Relaxed structures from a DFT study of these cases:
- the reaction O-H* + Hf(MeCp)2Me(OMe) → O-Hf(MeCp)2Me* + MeOH (Hf(MeCp)2Me(OMe) = methoxo(methyl)bis(methylcyclopentadienyl)hafnium) at a full inhibitor layer of acetic acid (bound by AcOH + OH* → C2H3O2* + H2O; 3.4 per nm²), less one molecule per cell, on amorphous SiO2 with 4.1 OH per nm²
- the reaction O-H* + Hf(MeCp)2Me(OMe) → O-Hf(MeCp)2(OMe)* + CH4 (Hf(MeCp)2Me(OMe) = methoxo(methyl)bis(methylcyclopentadienyl)hafnium) at a full inhibitor layer of acetic acid (bound by AcOH + OH* → C2H3O2* + H2O; 3.4 per nm²), less one molecule per cell, on amorphous SiO2 with 4.1 OH per nm²
- methoxo(methyl)bis(methylcyclopentadienyl)hafnium adsorbed on a full inhibitor layer of acetic acid (bound by AcOH + OH* → C2H3O2* + H2O; 3.4 per nm²), less one molecule per cell, on amorphous SiO2 with 4.1 OH per nm²
- the reaction [C2H3O2]* + Hf(MeCp)2Me(OMe) → Me* + [C2H3O2]Hf(MeCp)2(OMe) (Hf(MeCp)2Me(OMe) = methoxo(methyl)bis(methylcyclopentadienyl)hafnium) at a full inhibitor layer of acetic acid (bound by AcOH + OH* → C2H3O2* + H2O; 3.4 per nm²), less one molecule per cell, on amorphous SiO2 with 4.1 OH per nm²
- the reaction O-H* + Hf(MeCp)2Me(OMe) → O-Hf(MeCp)2Me* + MeOH (Hf(MeCp)2Me(OMe) = methoxo(methyl)bis(methylcyclopentadienyl)hafnium) at a full inhibitor layer of acetic acid (bound by AcOH + OH* → C2H3O2* + H2O; 3.4 per nm²) on amorphous SiO2 with 4.1 OH per nm²
- the reaction O-H* + Hf(MeCp)2Me(OMe) → O-Hf(MeCp)2(OMe)* + CH4 (Hf(MeCp)2Me(OMe) = methoxo(methyl)bis(methylcyclopentadienyl)hafnium) at a full inhibitor layer of acetic acid (bound by AcOH + OH* → C2H3O2* + H2O; 3.4 per nm²) on amorphous SiO2 with 4.1 OH per nm²
- the reaction [C2H3O2]* + Hf(MeCp)2Me(OMe) → Me* + [C2H3O2]Hf(MeCp)2(OMe) (Hf(MeCp)2Me(OMe) = methoxo(methyl)bis(methylcyclopentadienyl)hafnium) at a full inhibitor layer of acetic acid (bound by AcOH + OH* → C2H3O2* + H2O; 3.4 per nm²) on amorphous SiO2 with 4.1 OH per nm²
- methoxo(methyl)bis(methylcyclopentadienyl)hafnium adsorbed on a full inhibitor layer of acetic acid (bound by AcOH + OH* → C2H3O2* + H2O; 3.4 per nm²) on amorphous SiO2 with 4.1 OH per nm²

They can include metastable forms and reference structures, such as a clean host or a free molecule. Learned potentials proposed many of the starting structures, and made any amorphous part.

A slab (C24H42HfO66Si29), relaxed in r2SCAN+rVV10 with the first 34 atoms held:
162
Lattice="12.0481 0 0 -0.1842 12.0409 0 0 0 30" pbc="T T F"
H 6.495 8.504 6
H 1.397 2.37 6.221
H 5.891 4.253 6.189
H 11.44 11.547 6.236
O 0.269 11.591 6.618
O 0.771 2.226 6.933
O 8.161 3.645 7.092
H 10.633 4.226 7.212
Si 6.606 3.958 7.436
Si 6.571 8.685 7.449
Si 0.771 0.764 7.654
O 7.192 10.182 7.744
H 2.94 4.14 7.884
Si 9.444 3.98 8.027
O 5.941 2.668 8.148
O 7.549 7.546 8.092
O 5.076 8.57 8.086
O 2.237 0.405 8.21
O 6.488 5.182 8.481
O 9.145 0.083 8.704
O 11.695 0.874 8.784
O 9.067 5.368 8.81
O 3.884 10.753 8.875
O 9.703 2.679 8.951
Si 7.654 6.183 8.968
Si 7.948 10.878 9.001
Si 3.326 0.06 9.346
Si 10.2 1.178 9.301
Si 4.285 9.267 9.312
O 8.806 9.659 9.647
O 2.968 8.441 9.835
O 6.863 11.426 10.101
O 5.329 9.28 10.562
O 2.308 11.819 10.685
Si 3.017 4.317 9.325
O 3.036 5.911 9.448
O 4.47 1.167 9.657
Si 5.349 2.521 9.653
O 4.377 3.754 9.986
O 1.806 3.648 10.164
O 7.37 6.377 10.566
Si 2.84 7.027 10.569
O 6.526 2.651 10.77
O 10.314 1.089 10.908
O 1.375 6.789 11.233
Si 9.187 9.448 11.217
O 11.725 3.286 11.488
O 10.683 9.963 11.46
O 4.098 7.042 11.602
O 9.047 3.2 11.68
Si 1.288 3.338 11.666
Si 7.11 11.479 11.706
O 8.984 7.948 11.765
Si 10.451 2.391 11.871
Si 7.613 2.488 11.945
Si 4.951 8.411 11.922
Si 7.668 7.024 12.031
Si 1.975 0.306 12.121
O 7.862 0.896 12.105
O 8.215 10.392 12.086
O 1.951 1.947 12.198
O 0.274 11.845 12.23
O 6.385 7.937 12.48
O 1.61 4.611 12.665
Si 1.091 6.166 12.704
Si 11.402 10.641 12.733
O 5.859 11.187 12.687
O 3.967 9.266 12.875
O 2.699 11.587 13.21
O 7.929 5.999 13.276
O 11.613 6.235 13.275
O 10.696 1.931 13.395
O 7.196 2.962 13.45
O 0.208 9.422 13.358
O 1.875 7.216 13.684
O 10.329 11.332 13.762
H 5.741 5.49 14.032
Si 3.325 10.291 13.96
Si 1.112 8.515 14.349
Si 5.862 11.362 14.316
Si 10.258 0.762 14.403
H 4.124 6.142 14.409
O 6.125 0.901 14.585
Si 7.338 1.925 14.69
O 8.739 1.135 14.838
C 5.142 6.018 14.772
Si 11.147 6.627 14.806
Si 8.139 6.366 14.903
O 9.62 7.076 14.861
O 2.243 9.515 14.895
O 7.182 10.585 14.903
O 4.47 10.877 14.919
O 1.091 0.67 15.042
C 5.677 7.38 15.137
O 7.014 7.564 15.161
O 0.054 7.826 15.378
O 4.951 8.29 15.441
H 2.031 5.592 15.631
O 11.321 5.261 15.704
H 5.125 5.422 15.688
O 11.052 0.789 15.846
H 9.662 10.578 15.812
H 4.447 2.229 15.882
C 0.345 0.632 15.987
O 7.128 2.772 16.071
O 8.015 5.377 16.134
H 8.859 9.1 16.22
C 7.596 10.796 16.187
C 0.278 4.595 16.333
C 8.904 10.157 16.468
C 1.542 5.357 16.579
O 0.1 3.454 16.666
H 9.064 4.008 16.778
C 4.911 2.108 16.862
O 6.943 11.47 16.95
H 5.149 1.046 16.965
C 6.164 2.907 16.968
H 1.333 6.309 17.069
H 2.211 4.756 17.188
C 0.737 0.397 17.405
H 10.232 2.122 17.373
H 10.114 6.438 17.406
H 5.479 6.806 17.357
H 7.671 7.665 17.405
H 1.804 0.203 17.467
H 9.177 10.281 17.512
H 4.232 2.426 17.648
O 9.193 3.859 17.737
H -0.012 11.595 17.808
O 6.338 3.688 17.889
H 0.477 1.281 17.99
H 8.569 1.872 17.966
C 9.468 2.487 18.048
C 9.727 7.128 18.142
C 8.377 7.625 18.227
C 5.634 6.305 18.311
H 4.811 5.596 18.438
Hf 7.703 5.392 18.503
H 0.542 8.159 18.865
H 9.837 2.45 19.07
H 5.503 7.088 19.065
C 10.486 7.756 19.132
H 0.156 6.47 19.186
C 8.362 8.584 19.279
C 11.927 7.497 19.433
H 7.492 9.146 19.59
C 9.642 8.672 19.812
H 4.895 3.466 20.018
H 7.614 2.707 20.138
H 9.887 4.173 20.321
C 7.689 3.754 20.391
C 8.879 4.515 20.495
H 0.104 7.655 20.49
C 6.589 4.6 20.685
H 4.495 5.046 20.703
H 9.939 9.277 20.66
C 5.16 4.188 20.791
C 8.517 5.834 20.831
C 7.114 5.884 20.943
H 9.186 6.67 20.94
H 6.533 6.767 21.162
H 4.976 3.719 21.761

A slab (C23H38HfO65Si29), relaxed in r2SCAN+rVV10 with the first 34 atoms held:
156
Lattice="12.0481 0 0 -0.1842 12.0409 0 0 0 30" pbc="T T F"
H 6.495 8.504 6
H 1.397 2.37 6.221
H 5.891 4.253 6.189
H 11.44 11.547 6.235
O 0.269 11.591 6.618
O 0.771 2.226 6.933
O 8.161 3.645 7.092
H 10.633 4.226 7.212
Si 6.606 3.958 7.436
Si 6.571 8.685 7.449
Si 0.771 0.764 7.654
O 7.192 10.182 7.744
H 2.94 4.14 7.884
Si 9.444 3.98 8.027
O 5.941 2.668 8.148
O 7.549 7.546 8.092
O 5.076 8.57 8.086
O 2.237 0.405 8.21
O 6.488 5.182 8.481
O 9.145 0.083 8.704
O 11.695 0.874 8.784
O 9.067 5.368 8.81
O 3.884 10.753 8.875
O 9.703 2.679 8.951
Si 7.654 6.183 8.968
Si 7.948 10.878 9.001
Si 3.326 0.06 9.346
Si 10.2 1.178 9.301
Si 4.285 9.267 9.312
O 8.806 9.659 9.647
O 2.968 8.441 9.835
O 6.863 11.426 10.101
O 5.329 9.28 10.562
O 2.308 11.819 10.685
Si 3.018 4.306 9.323
O 3.056 5.903 9.427
O 4.473 1.162 9.659
Si 5.353 2.517 9.653
O 4.374 3.743 9.992
O 1.802 3.633 10.154
Si 2.86 7.015 10.549
O 7.355 6.393 10.559
O 6.54 2.656 10.755
O 10.318 1.084 10.909
O 1.396 6.762 11.205
Si 9.195 9.46 11.221
O 11.742 3.261 11.531
O 10.684 9.978 11.503
O 4.117 7.031 11.583
O 9.058 3.191 11.693
Si 1.307 3.319 11.666
Si 7.109 11.477 11.706
O 8.981 7.956 11.757
Si 10.455 2.37 11.897
Si 7.614 2.493 11.943
Si 4.952 8.408 11.915
Si 7.652 7.051 12.015
Si 1.975 0.292 12.127
O 7.846 0.898 12.106
O 8.224 10.403 12.088
O 1.975 1.932 12.203
O 0.274 11.846 12.274
O 6.386 7.969 12.487
O 1.675 4.591 12.648
Si 1.142 6.141 12.678
O 5.867 11.145 12.686
Si 11.388 10.652 12.793
O 3.962 9.23 12.889
O 11.666 6.173 13.238
O 2.706 11.58 13.225
O 7.878 6.027 13.261
O 10.673 1.897 13.419
O 7.173 2.98 13.434
O 0.213 9.43 13.394
O 1.903 7.215 13.646
O 10.32 11.324 13.841
Si 3.326 10.277 13.958
Si 1.125 8.493 14.34
Si 5.867 11.362 14.312
H 5.502 6.006 14.423
Si 10.211 0.762 14.461
O 6.069 0.913 14.496
Si 7.282 1.935 14.674
O 8.679 1.152 14.849
Si 8.171 6.424 14.846
Si 11.226 6.535 14.778
O 9.702 6.973 14.804
H 4.154 7.104 14.802
O 2.279 9.464 14.901
O 4.505 10.79 14.916
O 7.198 10.646 14.955
O 0.985 0.517 15.204
H 4.303 2.575 15.229
C 5.069 6.65 15.187
O 7.254 7.759 15.186
O 0.096 7.759 15.36
H 2.237 5.23 15.491
O 11.442 5.185 15.679
C 5.986 7.749 15.661
O 10.943 0.858 15.931
O 7.935 5.402 16.032
C 0.219 0.627 16.131
O 6.981 2.764 16.053
H 4.795 6.051 16.058
H 9.078 9.521 16.149
C 4.558 2.486 16.287
C 0.408 4.553 16.332
C 7.432 10.896 16.283
C 1.709 5.287 16.447
O 5.627 8.6 16.429
H 4.657 1.419 16.494
C 5.843 3.176 16.588
H 1.565 6.339 16.683
O 0.217 3.453 16.773
C 8.691 10.301 16.798
H 3.775 2.924 16.899
H 9.42 11.112 16.881
O 6.685 11.61 16.909
H 10.218 6.864 17.1
H 2.317 4.812 17.212
O 5.888 4.115 17.369
C 0.554 0.492 17.575
H 1.631 0.453 17.705
H 9.03 2.342 17.718
H 7.72 7.746 17.684
H 8.527 9.917 17.803
H -0.08 11.612 17.955
H 0.122 1.324 18.129
Hf 7.723 5.223 18.113
C 9.854 7.205 18.051
H 0.575 7.609 18.296
C 8.469 7.408 18.403
H 6.607 1.414 18.499
C 8.859 3.022 18.54
H 10.657 4.326 18.476
H 5.438 6.73 18.475
C 9.722 4.065 18.945
C 10.649 7.533 19.138
C 5.923 6.034 19.177
C 0.082 7.361 19.239
C 6.623 2.01 19.412
C 7.732 3.01 19.407
H 5.182 5.268 19.425
H 0.361 6.332 19.496
H 5.649 2.483 19.556
C 8.482 7.944 19.739
H 0.506 8.006 20.011
C 9.128 4.716 20.055
H 6.136 6.602 20.082
H 6.765 1.306 20.235
C 9.791 8.011 20.172
C 7.906 4.064 20.337
H 7.606 8.243 20.294
H 9.519 5.585 20.562
H 7.211 4.328 21.119
H 10.122 8.331 21.152

A slab (C10H22O65Si29), relaxed in r2SCAN+rVV10 with the first 34 atoms held:
126
Lattice="12.0481 0 0 -0.1842 12.0409 0 0 0 27.5" pbc="T T F"
H 6.495 8.504 6
H 1.397 2.37 6.221
H 5.891 4.253 6.189
H 11.44 11.547 6.235
O 0.269 11.591 6.618
O 0.771 2.226 6.933
O 8.161 3.645 7.092
H 10.633 4.226 7.212
Si 6.606 3.958 7.436
Si 6.571 8.685 7.449
Si 0.771 0.764 7.654
O 7.192 10.182 7.743
H 2.94 4.14 7.884
Si 9.444 3.98 8.027
O 5.941 2.668 8.148
O 7.549 7.546 8.092
O 5.076 8.57 8.086
O 2.237 0.405 8.21
O 6.488 5.182 8.481
O 9.145 0.083 8.704
O 11.695 0.874 8.784
O 9.067 5.368 8.81
O 3.884 10.753 8.875
O 9.703 2.679 8.951
Si 7.654 6.183 8.968
Si 7.948 10.878 9
Si 3.326 0.06 9.347
Si 10.2 1.178 9.301
Si 4.285 9.267 9.312
O 8.806 9.659 9.647
O 2.968 8.441 9.835
O 6.863 11.426 10.101
O 5.329 9.28 10.562
O 2.308 11.819 10.685
Si 3.007 4.298 9.329
O 3 5.893 9.474
O 4.468 1.166 9.66
Si 5.355 2.519 9.658
O 4.376 3.75 9.987
O 1.799 3.588 10.145
O 7.309 6.46 10.519
Si 2.847 7.026 10.583
O 6.532 2.64 10.774
O 10.343 1.101 10.901
Si 9.198 9.481 11.219
O 1.407 6.79 11.302
O 10.677 10.018 11.506
O 11.735 3.29 11.555
O 4.133 7.038 11.587
O 9.039 3.181 11.739
Si 1.304 3.312 11.665
O 9.013 7.966 11.731
Si 7.103 11.484 11.715
Si 10.452 2.375 11.909
Si 4.978 8.404 11.921
Si 7.602 2.457 11.971
Si 7.677 7.078 11.959
Si 2 0.286 12.134
O 7.914 0.877 12.066
O 8.185 10.37 12.094
O 1.959 1.92 12.215
O 0.32 11.807 12.355
O 6.411 7.95 12.521
O 1.739 4.569 12.636
O 5.875 11.264 12.748
Si 1.197 6.109 12.765
Si 11.412 10.607 12.818
O 3.996 9.246 12.888
O 7.993 5.919 13.026
O 2.745 11.611 13.253
O 10.728 1.818 13.383
O 11.756 6.059 13.417
O 0.223 9.344 13.353
O 7.075 2.849 13.458
O 1.954 7.19 13.733
H 5.756 4.882 13.849
O 10.387 11.26 13.912
Si 3.359 10.283 13.963
H 5.019 6.43 14.244
Si 1.142 8.477 14.365
Si 5.909 11.358 14.396
Si 10.274 0.728 14.472
Si 8.566 5.686 14.52
O 9.23 4.221 14.581
C 5.247 5.435 14.635
O 6.158 0.861 14.811
O 8.733 1.067 14.818
Si 7.363 1.925 14.778
H 4.316 4.944 14.903
Si 11.288 6.488 14.936
O 9.709 6.798 14.867
O 2.27 9.502 14.886
O 7.159 10.426 14.917
O 4.528 10.755 14.951
H 1.837 4.288 15.31
O 0.103 7.793 15.413
H 9.465 3.869 15.47
O 7.405 5.914 15.649
O 11.257 1.066 15.755
C 6.093 5.59 15.86
O 11.505 5.301 16.027
H 2.105 5.887 16.003
H 9.187 9.273 15.96
O 7.18 2.824 16.134
C 1.826 4.859 16.242
C 7.392 10.359 16.277
H 7.817 8.307 16.493
C 8.329 9.263 16.63
C 0.454 4.814 16.836
H 2.548 4.446 16.941
C 10.995 0.493 16.962
O 9.22 3.122 17.018
O 5.686 5.507 16.983
O 6.834 11.112 17.03
O 9.962 11.683 17.064
C 8.03 2.969 17.185
H 8.645 9.37 17.661
H 0.838 1.046 17.763
O 0.175 4.363 17.906
C 11.836 1.045 18.056
H 11.552 2.088 18.217
C 7.33 2.947 18.491
H 6.562 3.723 18.485
H 6.827 1.984 18.604
H 11.689 0.47 18.964
H 8.037 3.11 19.298

A slab (C10H22O65Si29), relaxed in r2SCAN+rVV10 with the first 34 atoms held:
126
Lattice="12.0481 0 0 -0.1842 12.0409 0 0 0 27.5" pbc="T T F"
H 6.495 8.504 6
H 1.397 2.37 6.221
H 5.891 4.253 6.189
H 11.44 11.547 6.235
O 0.269 11.591 6.618
O 0.771 2.226 6.933
O 8.161 3.645 7.092
H 10.633 4.226 7.212
Si 6.606 3.958 7.436
Si 6.571 8.685 7.449
Si 0.771 0.764 7.654
O 7.192 10.182 7.743
H 2.94 4.14 7.884
Si 9.444 3.98 8.027
O 5.941 2.668 8.148
O 7.549 7.546 8.092
O 5.076 8.57 8.086
O 2.237 0.405 8.21
O 6.488 5.182 8.481
O 9.145 0.083 8.704
O 11.695 0.874 8.784
O 9.067 5.368 8.81
O 3.884 10.753 8.875
O 9.703 2.679 8.951
Si 7.654 6.183 8.968
Si 7.948 10.878 9
Si 3.326 0.06 9.347
Si 10.2 1.178 9.301
Si 4.285 9.267 9.312
O 8.806 9.659 9.647
O 2.968 8.441 9.835
O 6.863 11.426 10.101
O 5.329 9.28 10.562
O 2.308 11.819 10.685
Si 3.004 4.302 9.328
O 3.003 5.896 9.474
O 4.47 1.165 9.663
Si 5.354 2.521 9.66
O 4.373 3.749 9.985
O 1.794 3.589 10.138
O 7.309 6.467 10.513
Si 2.846 7.026 10.588
O 6.529 2.647 10.784
O 10.339 1.101 10.904
Si 9.2 9.485 11.214
O 1.413 6.783 11.312
O 10.687 10.019 11.469
O 11.737 3.285 11.562
O 4.134 7.042 11.589
Si 1.308 3.322 11.664
O 9.018 7.974 11.733
Si 7.108 11.493 11.712
O 9.044 3.185 11.753
Si 10.455 2.375 11.912
Si 4.986 8.397 11.926
Si 7.601 2.47 11.982
Si 7.686 7.076 11.952
Si 2.003 0.299 12.128
O 7.915 0.888 12.068
O 8.191 10.38 12.093
O 1.967 1.928 12.208
O 0.316 11.83 12.346
O 6.422 7.942 12.522
O 1.737 4.572 12.628
Si 1.215 6.11 12.789
Si 11.423 10.608 12.776
O 5.879 11.287 12.751
O 4.017 9.258 12.896
O 8.051 5.9 12.983
O 2.744 11.619 13.248
O 0.247 9.363 13.319
O 10.727 1.821 13.397
O 11.749 6.089 13.403
O 7.096 2.855 13.481
O 1.96 7.232 13.715
O 10.369 11.233 13.859
Si 3.36 10.293 13.957
Si 1.149 8.496 14.348
Si 10.269 0.689 14.437
Si 5.896 11.386 14.393
Si 8.556 5.697 14.498
O 9.197 4.231 14.653
O 6.16 0.881 14.836
O 8.737 1.023 14.808
Si 7.387 1.922 14.786
Si 11.276 6.538 14.903
O 9.687 6.812 14.881
O 2.265 9.529 14.89
O 7.135 10.446 14.931
O 4.518 10.783 14.955
O 7.174 5.971 15.374
O 0.073 7.847 15.388
H 9.478 3.918 15.537
O 1.618 5.033 15.579
O 11.294 0.91 15.731
O 11.494 5.347 16.034
H 9.145 9.221 15.987
O 7.299 2.762 16.195
C 0.652 4.772 16.253
H 7.709 8.268 16.285
C 7.371 10.34 16.277
H 4.978 5.306 16.619
C 8.237 9.174 16.586
C 7.047 5.78 16.705
C 11.136 0.137 16.829
H 5.318 6.999 16.9
O 10.009 11.434 16.947
O 9.388 2.87 17.013
H 11.907 3.043 17.142
O 6.874 11.105 17.064
C 8.207 2.695 17.206
C 5.639 5.988 17.158
H 1.132 0.493 17.369
C 0.603 3.803 17.382
O 7.983 5.483 17.405
H 1.58 3.357 17.535
H 8.479 9.149 17.643
C 0.17 0.311 17.844
H 5.562 5.833 18.23
H 0.256 4.307 18.285
H 11.977 1.179 18.461
H 7.265 1.325 18.478
C 7.584 2.371 18.515
H 0.024 11.474 18.483
H 6.695 2.983 18.662
H 8.296 2.521 19.32

A slab (C24H42HfO66Si29), relaxed in r2SCAN+rVV10 with the first 34 atoms held:
162
Lattice="12.0481 0 0 -0.1842 12.0409 0 0 0 30" pbc="T T F"
H 6.495 8.504 6
H 1.397 2.37 6.221
H 5.891 4.253 6.189
H 11.44 11.547 6.236
O 0.269 11.591 6.618
O 0.771 2.226 6.933
O 8.161 3.645 7.092
H 10.633 4.226 7.212
Si 6.606 3.958 7.436
Si 6.571 8.685 7.449
Si 0.771 0.764 7.654
O 7.192 10.182 7.744
H 2.94 4.14 7.884
Si 9.444 3.98 8.027
O 5.941 2.668 8.148
O 7.549 7.546 8.092
O 5.076 8.57 8.086
O 2.237 0.405 8.21
O 6.488 5.182 8.481
O 9.145 0.083 8.704
O 11.695 0.874 8.784
O 9.067 5.368 8.81
O 3.884 10.753 8.875
O 9.703 2.679 8.951
Si 7.654 6.183 8.968
Si 7.948 10.878 9.001
Si 3.326 0.06 9.346
Si 10.2 1.178 9.301
Si 4.285 9.267 9.312
O 8.806 9.659 9.647
O 2.968 8.441 9.835
O 6.863 11.426 10.101
O 5.329 9.28 10.562
O 2.308 11.819 10.685
Si 3.007 4.301 9.329
O 3.019 5.895 9.466
O 4.471 1.164 9.661
Si 5.357 2.518 9.664
O 4.373 3.745 9.99
O 1.793 3.603 10.15
O 7.297 6.469 10.509
Si 2.858 7.025 10.579
O 6.517 2.641 10.807
O 10.323 1.092 10.903
Si 9.203 9.478 11.212
O 1.417 6.795 11.283
O 11.719 3.272 11.544
O 10.688 10.011 11.467
O 4.14 7.035 11.587
Si 1.287 3.316 11.664
O 9.018 7.964 11.726
Si 7.101 11.472 11.717
O 9.025 3.167 11.779
Si 10.441 2.361 11.913
Si 7.678 7.082 11.944
Si 4.977 8.404 11.927
Si 7.585 2.446 12.009
Si 1.997 0.292 12.13
O 7.901 0.868 12.08
O 8.196 10.371 12.093
O 1.958 1.929 12.213
O 0.306 11.831 12.325
O 6.417 7.952 12.514
O 1.682 4.574 12.644
Si 1.149 6.123 12.739
Si 11.443 10.588 12.769
O 5.877 11.249 12.758
O 3.979 9.252 12.873
O 7.992 5.896 12.98
O 11.674 6.152 13.291
O 0.297 9.348 13.264
O 2.721 11.609 13.262
O 10.739 1.799 13.388
O 7.074 2.805 13.517
H 5.476 5.175 13.56
O 1.916 7.153 13.752
O 10.411 11.207 13.882
Si 3.337 10.268 13.962
Si 1.121 8.465 14.349
Si 10.298 0.668 14.438
H 4.071 5.843 14.447
Si 5.898 11.314 14.407
C 5.073 5.433 14.542
Si 8.508 5.691 14.499
O 9.151 4.225 14.642
O 8.761 0.988 14.805
Si 7.394 1.858 14.813
H 2.649 3.258 14.763
O 6.177 0.81 14.864
Si 11.257 6.477 14.869
O 9.659 6.781 14.869
O 2.248 9.489 14.886
O 7.152 10.377 14.91
O 4.501 10.752 14.952
H 5.048 4.514 15.13
C 5.969 6.425 15.207
O -0.004 7.854 15.343
H 9.363 3.895 15.549
H 11.687 4.136 15.468
O 7.229 5.937 15.491
O 5.667 7.537 15.533
H 3.334 1.849 15.622
H 1.594 2.109 15.623
C 2.559 2.621 15.64
O 11.3 0.955 15.728
H 9.243 9.302 15.886
C 11.777 5.103 15.966
O 7.358 2.651 16.254
H 0.769 5.252 16.264
C 7.377 10.252 16.258
H 7.94 8.246 16.422
H 3.013 7.123 16.47
C 8.401 9.225 16.571
C 11.057 0.407 16.946
C 2.68 3.419 16.898
O 2.867 4.679 16.859
H 11.164 5.073 16.868
O 9.414 3.114 17.01
O 6.756 10.917 17.049
O 9.924 11.726 17.13
C 8.343 2.57 17.193
H 5.817 4.74 17.432
C 3.013 7.667 17.422
H 3.903 8.305 17.435
H 2.131 8.32 17.451
H 1.021 0.54 17.636
H 8.727 9.336 17.6
C 0.017 0.813 17.964
O 2.614 2.874 18.033
H 7.569 0.838 18.129
H 0.013 1.899 18.06
H 0.094 6.926 18.134
H 5.963 7.327 18.119
C 7.988 1.806 18.409
C 5.508 4.642 18.462
O 3.001 6.79 18.508
H 4.99 2.474 18.63
H -0.018 4.111 18.647
H 11.838 0.347 18.918
H 8.868 1.683 19.034
H 7.22 2.358 18.954
C 5.097 3.438 19.1
Hf 3.032 4.925 19.074
C 0.134 7.014 19.22
C 5.897 7.099 19.183
C 5.478 5.687 19.409
C 0.577 4.462 19.478
H 0.711 7.906 19.459
H 11.161 7.162 19.583
H 6.881 7.276 19.627
H 5.193 7.799 19.634
C 0.743 5.812 19.858
H 1.364 2.565 20.356
C 1.281 3.64 20.402
C 4.777 3.741 20.431
C 4.974 5.141 20.615
C 1.611 5.824 20.975
H 4.424 3.04 21.17
C 1.912 4.483 21.327
H 4.829 5.689 21.535
H 1.963 6.713 21.479
H 2.536 4.174 22.15

A slab (C9H22O63Si29), relaxed in r2SCAN+rVV10 with the first 34 atoms held:
123
Lattice="12.0481 0 0 -0.1842 12.0409 0 0 0 30" pbc="T T F"
H 6.495 8.504 6
H 1.397 2.37 6.221
H 5.891 4.253 6.189
H 11.44 11.547 6.235
O 0.269 11.591 6.618
O 0.771 2.226 6.933
O 8.161 3.645 7.092
H 10.633 4.226 7.212
Si 6.606 3.958 7.436
Si 6.571 8.685 7.449
Si 0.771 0.764 7.654
O 7.192 10.182 7.744
H 2.94 4.14 7.884
Si 9.444 3.98 8.027
O 5.941 2.668 8.148
O 7.549 7.546 8.092
O 5.076 8.57 8.086
O 2.237 0.405 8.21
O 6.488 5.182 8.481
O 9.145 0.083 8.704
O 11.695 0.874 8.784
O 9.067 5.368 8.81
O 3.884 10.753 8.875
O 9.703 2.679 8.951
Si 7.654 6.183 8.968
Si 7.948 10.878 9.001
Si 3.326 0.06 9.346
Si 10.2 1.178 9.301
Si 4.285 9.267 9.312
O 8.806 9.659 9.647
O 2.968 8.441 9.835
O 6.863 11.426 10.101
O 5.329 9.28 10.562
O 2.308 11.819 10.685
Si 3.005 4.3 9.328
O 3.008 5.895 9.465
O 4.469 1.165 9.66
Si 5.352 2.519 9.657
O 4.373 3.749 9.988
O 1.796 3.596 10.147
O 7.316 6.457 10.519
Si 2.853 7.025 10.578
O 6.526 2.642 10.778
O 10.325 1.097 10.903
Si 9.2 9.488 11.217
O 1.408 6.796 11.283
O 11.727 3.278 11.543
O 10.677 10.034 11.498
O 4.138 7.031 11.583
Si 1.296 3.314 11.665
O 9.021 7.973 11.729
Si 7.097 11.481 11.714
O 9.027 3.181 11.755
Si 10.442 2.375 11.903
Si 4.979 8.398 11.924
Si 7.587 2.46 11.982
Si 7.688 7.08 11.954
Si 1.999 0.288 12.134
O 7.894 0.879 12.083
O 8.188 10.377 12.094
O 1.961 1.924 12.213
O 0.309 11.83 12.35
O 6.416 7.941 12.516
O 1.699 4.576 12.637
Si 1.158 6.12 12.74
O 5.864 11.248 12.739
Si 11.419 10.613 12.809
O 3.985 9.241 12.878
O 8.023 5.922 13.018
O 11.696 6.122 13.332
O 0.241 9.359 13.333
O 2.728 11.597 13.256
O 10.717 1.829 13.385
O 7.057 2.853 13.471
H 5.527 5.142 13.705
O 1.922 7.17 13.737
O 10.389 11.26 13.913
Si 3.345 10.263 13.963
Si 1.122 8.468 14.364
Si 5.89 11.339 14.385
Si 10.261 0.727 14.456
Si 8.526 5.713 14.541
H 4.112 5.897 14.494
O 9.122 4.224 14.696
C 5.098 5.468 14.654
O 6.141 0.846 14.797
O 8.724 1.063 14.821
Si 7.342 1.909 14.772
Si 11.307 6.443 14.918
O 9.712 6.755 14.932
O 2.257 9.487 14.889
O 7.165 10.439 14.902
O 4.512 10.749 14.948
H 5.033 4.581 15.288
C 5.99 6.472 15.31
O 0.052 7.814 15.39
O 7.269 6.015 15.542
H 9.287 3.897 15.611
H 11.619 4.088 15.574
O 5.664 7.564 15.675
O 11.236 1.05 15.751
H 9.287 9.421 15.876
C 11.854 5.061 16.006
H 0.888 5.122 16.146
O 7.196 2.741 16.182
C 7.423 10.373 16.248
H 7.994 8.373 16.446
C 8.453 9.356 16.573
C 10.968 0.654 17.019
H 11.388 5.123 16.991
O 6.825 11.075 17.025
O 9.181 3.157 17.127
C 8.056 2.711 17.227
O 9.854 11.975 17.28
H 8.79 9.489 17.596
H 0.912 1.037 17.665
C 11.94 1.225 17.997
H 11.799 2.308 18.027
H 7.403 1.015 18.256
C 7.489 2.091 18.449
H 6.482 2.465 18.628
H 11.77 0.8 18.981
H 8.137 2.265 19.302

A molecule (C15H20HfO3), relaxed in r2SCAN+rVV10:
39
C15H20HfO3
C -1.343 -2.432 -3.064
C -0.874 -1.705 -1.845
O -0.524 -0.484 -1.926
O -0.804 -2.269 -0.721
H -2.137 -1.861 -3.546
H -1.691 -3.43 -2.813
H -0.519 -2.496 -3.777
Hf -0.031 -0.288 0.233
C 1.933 -0.506 1.763
C 2.474 0.166 0.643
C 3.037 1.546 0.64
C 2.401 -0.724 -0.453
C 1.877 -1.959 0.005
C 1.579 -1.829 1.372
H 1.853 -0.092 2.757
H 2.372 2.25 1.141
H 3.197 1.905 -0.376
H 4.001 1.562 1.155
H 2.707 -0.5 -1.464
H 1.691 -2.833 -0.598
H 1.147 -2.589 2.004
C -1.185 0.893 2.128
C -2.095 0.998 1.048
C -2.526 2.255 0.376
C -2.506 -0.313 0.725
C -1.913 -1.217 1.648
C -1.102 -0.471 2.516
H -0.662 1.721 2.585
H -3.372 2.7 0.906
H -2.836 2.066 -0.652
H -1.711 2.978 0.355
H -3.175 -0.579 -0.08
H -2.02 -2.29 1.636
H -0.503 -0.866 3.321
C 0.668 2.153 -1.564
O 0.223 1.574 -0.375
H -0.144 2.212 -2.298
H 1.483 1.584 -2.034
H 1.031 3.169 -1.37
